Relaxed structures: P4/nmm BaHI(001) on F-43m GaAs(110)

6 cells of BaHI(001) on 6 of GaAs(110), with [100] along [1-1-1]; the film is strained by +3.8% and −2.2% in the plane and −0.6% along its normal. The learned potential PET-MAD placed the film on the substrate, for up to three pairs of terminations. DFT then relaxed up to 6 Å on each side of the interface, with the rest of the substrate held and the rest of the film rigid, and the same atoms of each slab alone.

The interface (72 As, 36 Ba, 72 Ga, 36 H and 36 I atoms), relaxed in r2SCAN+rVV10:
252
Lattice="7.9899 5.6497 0 -7.9899 11.2994 0 0 0 60.48" pbc="T T F"
As -0.008 1.229 7.105
As -4.003 6.878 7.105
As -0.008 6.878 7.105
As 3.987 6.878 7.105
As -4.003 12.528 7.105
As -0.008 12.528 7.105
Ga 1.99 2.421 7.774
Ga -2.005 8.071 7.774
Ga 1.99 8.071 7.774
Ga 5.985 8.071 7.774
Ga -2.005 13.72 7.774
Ga 1.99 13.72 7.774
Ga -0.001 0.015 9.259
Ga -3.996 5.665 9.259
Ga -0.001 5.665 9.259
Ga 3.994 5.665 9.259
Ga -3.996 11.314 9.259
Ga -0.001 11.314 9.259
As -2 4.246 9.359
As 1.995 4.246 9.359
As 5.99 4.246 9.359
As -5.995 9.896 9.359
As -2 9.896 9.359
As 1.995 9.896 9.359
As -0.001 1.387 11.325
As -3.996 7.037 11.325
As -0.001 7.037 11.325
As 3.994 7.037 11.325
As -3.996 12.687 11.325
As -0.001 12.687 11.325
Ga 1.997 2.811 11.356
Ga -1.998 8.46 11.356
Ga 1.997 8.46 11.356
Ga 5.992 8.46 11.356
Ga -1.998 14.11 11.356
Ga 1.997 14.11 11.356
Ga 0 0 13.338
As -1.998 4.237 13.338
As 1.998 4.237 13.338
As 5.992 4.237 13.338
Ga -3.995 5.65 13.338
Ga 0 5.65 13.338
Ga 3.995 5.65 13.338
As -5.992 9.887 13.338
As -1.997 9.887 13.338
As 1.997 9.887 13.338
Ga -3.995 11.299 13.338
Ga 0 11.299 13.338
As 0 1.412 15.335
Ga -1.997 2.825 15.335
Ga 1.998 2.825 15.335
As -3.995 7.062 15.335
As 0 7.062 15.335
As 3.995 7.062 15.335
Ga -5.992 8.475 15.335
Ga -1.998 8.475 15.335
Ga 1.998 8.475 15.335
As -3.995 12.712 15.335
As 0 12.712 15.335
Ga -1.998 14.124 15.335
Ga 0 0 17.333
As -1.998 4.237 17.333
As 1.998 4.237 17.333
As 5.992 4.237 17.333
Ga -3.995 5.65 17.333
Ga 0 5.65 17.333
Ga 3.995 5.65 17.333
As -5.992 9.887 17.333
As -1.997 9.887 17.333
As 1.997 9.887 17.333
Ga -3.995 11.299 17.333
Ga 0 11.299 17.333
As 0 1.412 19.33
Ga -1.997 2.825 19.33
Ga 1.998 2.825 19.33
As -3.995 7.062 19.33
As 0 7.062 19.33
As 3.995 7.062 19.33
Ga -5.992 8.475 19.33
Ga -1.998 8.475 19.33
Ga 1.998 8.475 19.33
As -3.995 12.712 19.33
As 0 12.712 19.33
Ga -1.998 14.124 19.33
Ga 0 0 21.328
As -1.998 4.237 21.328
As 1.998 4.237 21.328
As 5.992 4.237 21.328
Ga -3.995 5.65 21.328
Ga 0 5.65 21.328
Ga 3.995 5.65 21.328
As -5.992 9.887 21.328
As -1.997 9.887 21.328
As 1.997 9.887 21.328
Ga -3.995 11.299 21.328
Ga 0 11.299 21.328
As 0 1.412 23.325
Ga -1.997 2.825 23.325
Ga 1.998 2.825 23.325
As -3.995 7.062 23.325
As 0 7.062 23.325
As 3.995 7.062 23.325
Ga -5.992 8.475 23.325
Ga -1.998 8.475 23.325
Ga 1.998 8.475 23.325
As -3.995 12.712 23.325
As 0 12.712 23.325
Ga -1.998 14.124 23.325
As -2.001 4.223 25.33
As 1.998 4.214 25.337
Ga 0.004 5.637 25.302
Ga 3.993 5.641 25.312
As -5.997 9.863 25.339
As -2.001 9.874 25.326
Ga -4.001 11.289 25.303
Ga 0.002 11.291 25.311
Ga 3.986 11.286 25.303
As -1.999 15.516 25.345
Ga -0.002 16.936 25.308
As 1.996 9.86 25.352
As -0.009 1.424 27.304
As -4.002 7.07 27.302
As -0.003 7.088 27.29
As 3.999 7.07 27.323
As -3.996 12.733 27.298
As -0.007 12.721 27.32
Ga 1.986 2.844 27.395
Ga -1.992 2.853 27.379
Ga -5.997 8.498 27.401
Ga -2.008 8.492 27.363
Ga 2 8.496 27.424
Ga -2 14.151 27.409
Ga 3.988 5.234 28.905
Ga -0.005 5.267 28.86
Ga -3.993 10.896 28.858
Ga -0.012 10.883 28.897
Ga 4.003 10.907 28.901
Ga -0.014 16.582 28.929
As -1.982 4.052 29.526
As 1.969 4.059 29.539
As -5.995 9.733 29.535
As -2.014 9.669 29.516
As 2.002 9.725 29.582
As -1.998 15.348 29.571
I 7.492 6.349 32.665
I 0.761 7.209 32.723
I -1.858 11.099 32.915
I 2.147 13.788 32.948
I 3.506 3.488 32.952
I 4.738 10.108 32.971
Ba 0.133 3.963 34.155
Ba 4.123 6.789 34.191
Ba -2.518 7.739 34.201
Ba 1.446 10.534 34.211
Ba -5.202 11.497 34.204
Ba -1.179 14.35 34.184
H 1.436 2.072 35.471
H 5.501 4.948 35.473
H 2.118 5.39 35.479
H -1.182 5.849 35.477
H 6.138 8.178 35.467
H 2.76 8.633 35.481
H -0.531 9.124 35.481
H -3.854 9.624 35.483
H 3.464 11.964 35.527
H 0.126 12.442 35.496
H -3.2 12.911 35.511
H 0.788 15.766 35.475
Ba 3.463 3.497 36.779
Ba 7.458 6.326 36.829
Ba 0.791 7.25 36.817
Ba 4.794 10.083 36.783
Ba -1.864 11.035 36.794
Ba 2.128 13.848 36.783
I 0.132 3.965 38.06
I 4.127 6.79 38.06
I -2.532 7.731 38.06
I 1.463 10.556 38.06
I -5.195 11.498 38.06
I -1.2 14.323 38.06
I 3.46 3.493 40.507
I 7.455 6.318 40.507
I 0.797 7.26 40.507
I 4.792 10.084 40.507
I -1.867 11.026 40.507
I 2.128 13.851 40.507
Ba 0.131 3.964 41.783
Ba 4.126 6.789 41.783
Ba -2.532 7.731 41.783
Ba 1.463 10.556 41.783
Ba -5.196 11.497 41.783
Ba -1.201 14.322 41.783
H 1.465 2.082 43.107
H 5.46 4.907 43.107
H 2.126 5.379 43.112
H -1.199 5.849 43.107
H 6.121 8.204 43.112
H 2.796 8.674 43.107
H -0.537 9.145 43.112
H -3.862 9.615 43.107
H 3.458 11.97 43.112
H 0.133 12.44 43.107
H -3.2 12.912 43.112
H 0.795 15.737 43.112
Ba 3.461 3.496 44.436
Ba 7.455 6.321 44.436
Ba 0.797 7.262 44.436
Ba 4.792 10.087 44.436
Ba -1.866 11.029 44.436
Ba 2.129 13.854 44.436
I 0.132 3.965 45.713
I 4.127 6.79 45.713
I -2.532 7.731 45.713
I 1.463 10.556 45.713
I -5.195 11.498 45.713
I -1.2 14.323 45.713
I 3.46 3.493 48.159
I 7.455 6.318 48.159
I 0.797 7.26 48.159
I 4.792 10.084 48.159
I -1.867 11.026 48.159
I 2.128 13.851 48.159
Ba 0.126 3.966 49.405
Ba 4.121 6.791 49.405
Ba -2.538 7.732 49.405
Ba 1.457 10.557 49.405
Ba -5.201 11.499 49.405
Ba -1.206 14.324 49.405
H 1.458 2.081 50.719
H 5.452 4.905 50.719
H 2.128 5.38 50.724
H -1.206 5.847 50.719
H 6.123 8.205 50.724
H 2.789 8.672 50.719
H -0.535 9.147 50.724
H -3.869 9.614 50.719
H 3.46 11.972 50.724
H 0.126 12.438 50.719
H -3.199 12.913 50.724
H 0.796 15.738 50.724
Ba 3.463 3.499 52.011
Ba 7.458 6.324 52.011
Ba 0.8 7.265 52.011
Ba 4.795 10.09 52.011
Ba -1.864 11.032 52.011
Ba 2.131 13.857 52.011
I 0.136 3.966 53.399
I 4.131 6.791 53.399
I -2.528 7.733 53.399
I 1.467 10.558 53.399
I -5.191 11.499 53.399
I -1.196 14.324 53.399

The strained slab of P4/nmm BaHI(001) alone (36 Ba, 36 H and 36 I atoms), relaxed in r2SCAN+rVV10:
108
Lattice="7.9899 5.6497 0 -7.9899 11.2994 0 0 0 33.6" pbc="T T F"
I 3.458 3.494 6.521
I 7.453 6.319 6.52
I 0.794 7.261 6.522
I 4.789 10.086 6.521
I -1.869 11.027 6.524
I 2.126 13.852 6.525
Ba 0.128 3.966 7.874
Ba 4.125 6.791 7.875
Ba -2.534 7.732 7.877
Ba 1.461 10.557 7.877
Ba -5.198 11.5 7.876
Ba -1.203 14.325 7.876
H 1.459 2.082 9.172
H 5.455 4.907 9.172
H 2.126 5.376 9.178
H -1.203 5.847 9.173
H 6.121 8.201 9.178
H 2.792 8.672 9.173
H -0.537 9.142 9.18
H -3.867 9.615 9.173
H 3.458 11.967 9.179
H 0.128 12.44 9.173
H -3.202 12.91 9.179
H 0.793 15.735 9.179
Ba 3.458 3.494 10.476
Ba 7.453 6.318 10.477
Ba 0.795 7.259 10.476
Ba 4.79 10.085 10.477
Ba -1.868 11.027 10.474
Ba 2.126 13.852 10.474
I 0.13 3.963 11.748
I 4.125 6.788 11.748
I -2.534 7.73 11.748
I 1.461 10.555 11.748
I -5.197 11.496 11.748
I -1.202 14.321 11.748
I 3.458 3.491 14.193
I 7.453 6.316 14.193
I 0.795 7.258 14.193
I 4.79 10.083 14.193
I -1.868 11.024 14.193
I 2.126 13.849 14.193
Ba 0.129 3.963 15.47
Ba 4.124 6.788 15.47
Ba -2.534 7.729 15.47
Ba 1.461 10.554 15.47
Ba -5.198 11.496 15.47
Ba -1.203 14.32 15.47
H 1.463 2.081 16.794
H 5.458 4.905 16.794
H 2.124 5.377 16.799
H -1.2 5.847 16.794
H 6.119 8.202 16.799
H 2.794 8.672 16.794
H -0.539 9.144 16.799
H -3.864 9.614 16.794
H 3.456 11.969 16.799
H 0.131 12.438 16.794
H -3.202 12.91 16.799
H 0.793 15.735 16.799
Ba 3.459 3.494 18.123
Ba 7.454 6.319 18.123
Ba 0.795 7.261 18.123
Ba 4.79 10.085 18.123
Ba -1.868 11.027 18.123
Ba 2.127 13.852 18.123
I 0.13 3.963 19.399
I 4.125 6.788 19.399
I -2.534 7.73 19.399
I 1.461 10.555 19.399
I -5.197 11.496 19.399
I -1.202 14.321 19.399
I 3.458 3.491 21.846
I 7.453 6.316 21.846
I 0.795 7.258 21.846
I 4.79 10.083 21.846
I -1.868 11.024 21.846
I 2.126 13.849 21.846
Ba 0.124 3.964 23.092
Ba 4.119 6.789 23.092
Ba -2.539 7.731 23.092
Ba 1.455 10.556 23.092
Ba -5.203 11.497 23.092
Ba -1.208 14.322 23.092
H 1.456 2.079 24.406
H 5.451 4.904 24.406
H 2.126 5.379 24.411
H -1.208 5.846 24.406
H 6.121 8.204 24.411
H 2.787 8.67 24.406
H -0.537 9.145 24.411
H -3.871 9.612 24.406
H 3.458 11.97 24.411
H 0.124 12.437 24.406
H -3.201 12.912 24.411
H 0.794 15.736 24.411
Ba 3.461 3.497 25.698
Ba 7.456 6.322 25.698
Ba 0.798 7.264 25.698
Ba 4.793 10.089 25.698
Ba -1.866 11.03 25.698
Ba 2.13 13.855 25.698
I 0.134 3.965 27.086
I 4.129 6.79 27.086
I -2.53 7.731 27.086
I 1.465 10.556 27.086
I -5.193 11.498 27.086
I -1.198 14.323 27.086
